Relaxed point defects in TeO3 (P21/m)

Each is one defect in a periodic cell, named by the atoms that it adds and removes. Nearby atoms may have rearranged, and its site needn't be the most stable one. Unless it was free, the lattice is the bulk crystal's, which may come from another functional.

Te in place of one O atom (O59Te21, charge +6), loosely relaxed in r2SCAN+rVV10:
80
Lattice="7.1276 -7.2348 0.0147 -7.1276 -7.2348 -0.0147 -6.9095 0 -9.7668" pbc="T T T"
O -7.554 -12.662 -9.69
O -7.597 -5.415 -9.646
O -5.499 -11.263 -8.697
O -5.529 -6.852 -8.609
O -5.481 -3.979 -8.622
O -8.221 -3.118 -8.486
O -8.255 -10.374 -8.42
O -8.23 -7.747 -8.433
O -0.695 -7.682 -8.296
O -3.378 -10.559 -7.33
O -3.305 -7.693 -7.3
O -5.648 -9.101 -7.151
O -8.985 -5.472 -7.223
O -1.86 -5.449 -7.208
O -3.357 -3.208 -7.242
O -10.489 -7.712 -7.147
O -5.677 -1.779 -7.107
O -4.628 -12.756 -6.832
Te -5.107 -7.255 -6.834
Te -5.131 -3.666 -6.798
Te -1.552 -10.871 -6.699
Te -5.134 -10.849 -6.645
Te -8.655 -7.27 -6.642
Te -1.56 -7.239 -6.627
Te -1.612 -3.643 -6.624
Te 2.032 -7.346 -6.437
O -4.584 -5.463 -6.429
O -6.902 -11.364 -6.28
O -6.893 -4.073 -6.211
O -8.415 -9.084 -6.064
O -1.329 -9.06 -6.088
O -6.854 -6.899 -6.12
O 0.262 -6.801 -6.06
O -2.163 -11.33 -4.954
O -4.701 -7.813 -5.007
O -4.718 -3.148 -4.98
O -4.688 -10.494 -4.881
O -2.185 -6.774 -4.873
O -2.179 -4.092 -4.865
O -9.094 -6.764 -4.832
O 2.525 -7.696 -4.708
O -5.629 -5.487 -3.714
O 1.46 -5.466 -3.711
O 0.011 -7.769 -3.587
O 0.034 -3.081 -3.628
O 0.011 -10.447 -3.512
O -2.333 -9.03 -3.45
O -2.258 -1.78 -3.41
Te -5.191 -7.309 -3.303
Te -5.302 -3.603 -3.274
Te -1.839 -10.85 -3.156
Te -5.354 -10.904 -3.122
Te -1.739 -7.247 -3.077
Te -1.725 -3.61 -3.086
Te 1.733 -7.251 -3.011
Te -9.036 -7.195 -2.996
O -1.306 -12.637 -2.68
O -1.243 -5.429 -2.699
O -3.588 -11.313 -2.602
O -4.944 -9.053 -2.629
O 2.112 -9.097 -2.527
O -6.953 -7.418 -2.458
O -3.59 -6.774 -2.487
O 3.473 -6.753 -2.493
O -3.575 -4.053 -2.538
O 1.244 -4.1 -1.354
O 1.33 -11.446 -1.321
O -1.57 -10.418 -1.303
O 1.201 -6.751 -1.299
O -1.506 -7.621 -1.228
O -1.46 -3.204 -1.249
O 5.277 -7.582 -1.06
O 0.54 -9.086 -0.19
Te 6.912 -7.283 -0.197
O 0.59 -1.755 -0.228
Te -0.259 -10.79 -0.064
O -5.407 -6.686 -0.098
Te -4.503 -5.033 -0.106
Te -0.09 -7.227 -0.005
Te -0.025 -3.624 -0.036

Te in place of one O atom (O59Te21, charge +3, atomic moments summing to 0.8 μB), loosely relaxed in r2SCAN+rVV10:
80
Lattice="7.1276 -7.2348 0.0147 -7.1276 -7.2348 -0.0147 -6.9095 0 -9.7668" pbc="T T T"
Te -6.921 -7.172 -9.752
Te -7.043 -10.602 -9.707
O -7.647 -5.447 -9.661
Te -0.053 -7.569 -9.52
O -6.749 -12.504 -9.395
O -5.298 -10.799 -8.672
O -5.496 -4.142 -8.566
O -5.537 -6.833 -8.49
O -8.341 -10.383 -8.44
O -1.578 -7.829 -8.435
O -8.141 -7.748 -8.414
O -8.125 -3.164 -8.423
O -10.47 -7.679 -7.263
O -3.325 -10.421 -7.203
O -1.946 -5.455 -7.214
O -9.018 -5.445 -7.22
O -3.379 -3.211 -7.205
O -3.489 -7.747 -7.055
O -5.718 -1.883 -7.128
O -4.701 -12.628 -6.95
O -5.789 -9.023 -6.955
Te -5.157 -3.681 -6.757
Te -5.119 -10.769 -6.656
Te -1.552 -10.874 -6.643
Te -8.716 -7.265 -6.648
Te -1.71 -7.285 -6.607
Te 1.968 -7.327 -6.621
Te -5.225 -7.214 -6.642
Te -1.623 -3.658 -6.608
O 0.123 -6.803 -6.377
O -6.908 -11.351 -6.343
O -4.605 -5.445 -6.326
O -8.452 -9.086 -6.061
O -6.968 -6.784 -6.069
O -6.908 -4.091 -6.127
O -1.298 -9.072 -6.03
O -4.715 -3.118 -4.962
O -2.128 -11.351 -4.888
O -4.681 -10.455 -4.859
O -9.295 -6.821 -4.881
O -2.159 -4.112 -4.853
O -4.775 -7.703 -4.84
O 2.4 -7.657 -4.846
O -2.181 -6.79 -4.844
O 1.586 -5.43 -3.718
O 0.059 -7.668 -3.626
O -5.599 -5.41 -3.639
O 0.058 -3.184 -3.639
O 0.052 -10.368 -3.444
O -2.272 -9.063 -3.357
O -7.072 -7.711 -3.408
O -2.272 -1.824 -3.357
Te -5.248 -3.576 -3.243
Te -5.303 -10.86 -3.087
Te -1.76 -10.882 -3.097
Te -1.709 -7.252 -3.059
Te -8.882 -7.241 -3.069
Te -5.258 -7.243 -3.096
Te 1.819 -7.213 -3.055
Te -1.706 -3.626 -3.063
O -1.191 -12.671 -2.713
O -1.189 -5.437 -2.705
O -3.527 -11.299 -2.553
O 2.164 -9.044 -2.562
O -3.53 -4.054 -2.555
O -4.968 -9.051 -2.519
O -3.491 -6.8 -2.527
O 3.597 -6.804 -2.53
O 1.268 -4.188 -1.358
O 1.373 -11.236 -1.293
O 1.303 -6.744 -1.293
O -1.486 -10.575 -1.195
O -1.395 -7.646 -1.224
O 5.621 -7.55 -1.151
O -5.669 -6.744 -1.246
O -1.423 -3.255 -1.223
O 0.619 -8.947 -0.237
O 0.6 -1.961 -0.212
Te -4.977 -5.293 -0.058
Te 0.005 -3.726 -0.019

Te in place of one O atom (O59Te21, charge +5, atomic moments summing to 0.8 μB), loosely relaxed in r2SCAN+rVV10:
80
Lattice="7.1276 -7.2348 0.0147 -7.1276 -7.2348 -0.0147 -6.9095 0 -9.7668" pbc="T T T"
O -7.565 -5.432 -9.669
O -7.285 -12.737 -9.383
O -5.413 -11.176 -8.52
O -8.223 -7.696 -8.486
O -5.536 -6.801 -8.503
O -5.505 -4.046 -8.525
O -8.253 -3.195 -8.454
O -8.11 -10.39 -8.411
O -0.843 -7.746 -8.294
Te -10.598 -5.279 -8.34
O -10.499 -7.327 -7.496
O -3.341 -10.655 -7.352
O -1.994 -5.43 -7.311
O -3.395 -7.76 -7.225
O -8.979 -5.396 -7.247
O -3.387 -3.097 -7.225
O -5.767 -8.978 -7.085
O -5.845 -1.943 -7.017
O -4.603 -12.6 -6.687
Te -8.633 -7.359 -6.688
Te -5.153 -7.198 -6.689
Te -5.113 -3.693 -6.696
Te -1.644 -3.668 -6.684
Te -5.301 -10.707 -6.623
Te -1.433 -10.719 -6.584
Te 1.761 -7.413 -6.576
Te -1.686 -7.169 -6.634
O -4.525 -5.451 -6.349
O -6.973 -11.374 -6.187
O -6.891 -4.172 -6.157
O -8.466 -9.109 -6.086
O -6.942 -6.775 -6.138
O -1.331 -8.961 -6.017
O 0.091 -6.71 -6.03
O -2.155 -11.29 -4.951
O -9.34 -6.802 -5.036
O -4.688 -10.424 -4.902
O -4.81 -7.732 -4.894
O 2.401 -7.694 -4.884
O -2.265 -6.777 -4.879
O -2.178 -4.112 -4.927
O -4.75 -3.179 -4.898
O -5.617 -5.45 -3.671
O 1.508 -5.434 -3.724
O 0.018 -10.408 -3.57
O 0.002 -7.707 -3.605
O 0.032 -3.186 -3.647
O -7.15 -7.749 -3.463
O -2.332 -1.829 -3.458
O -2.316 -9.058 -3.379
Te -8.96 -7.248 -3.199
Te -5.332 -10.868 -3.096
Te -1.764 -10.862 -3.083
Te -5.326 -7.253 -3.106
Te -1.78 -7.244 -3.064
Te 1.762 -7.239 -3.077
Te -5.308 -3.622 -3.12
Te -1.75 -3.629 -3.104
O -1.238 -12.7 -2.813
O 3.546 -6.762 -2.685
O -1.224 -5.436 -2.731
O -3.545 -11.315 -2.627
O -5.014 -9.058 -2.563
O 2.122 -9.043 -2.558
O -3.53 -4.054 -2.563
O -3.563 -6.822 -2.517
O 1.328 -11.351 -1.303
O 1.338 -6.747 -1.302
O 1.333 -4.088 -1.301
O -1.363 -3.176 -1.264
O -1.464 -10.592 -1.206
O -1.394 -7.653 -1.238
O 5.406 -7.582 -1.236
O -5.856 -6.794 -1.246
Te 6.883 -7.302 -0.188
O 0.628 -9.053 -0.122
O 0.6 -1.766 -0.082
Te 0.002 -10.845 -0.05
Te 0.027 -7.236 -0.034
Te 0.021 -3.639 -0.019
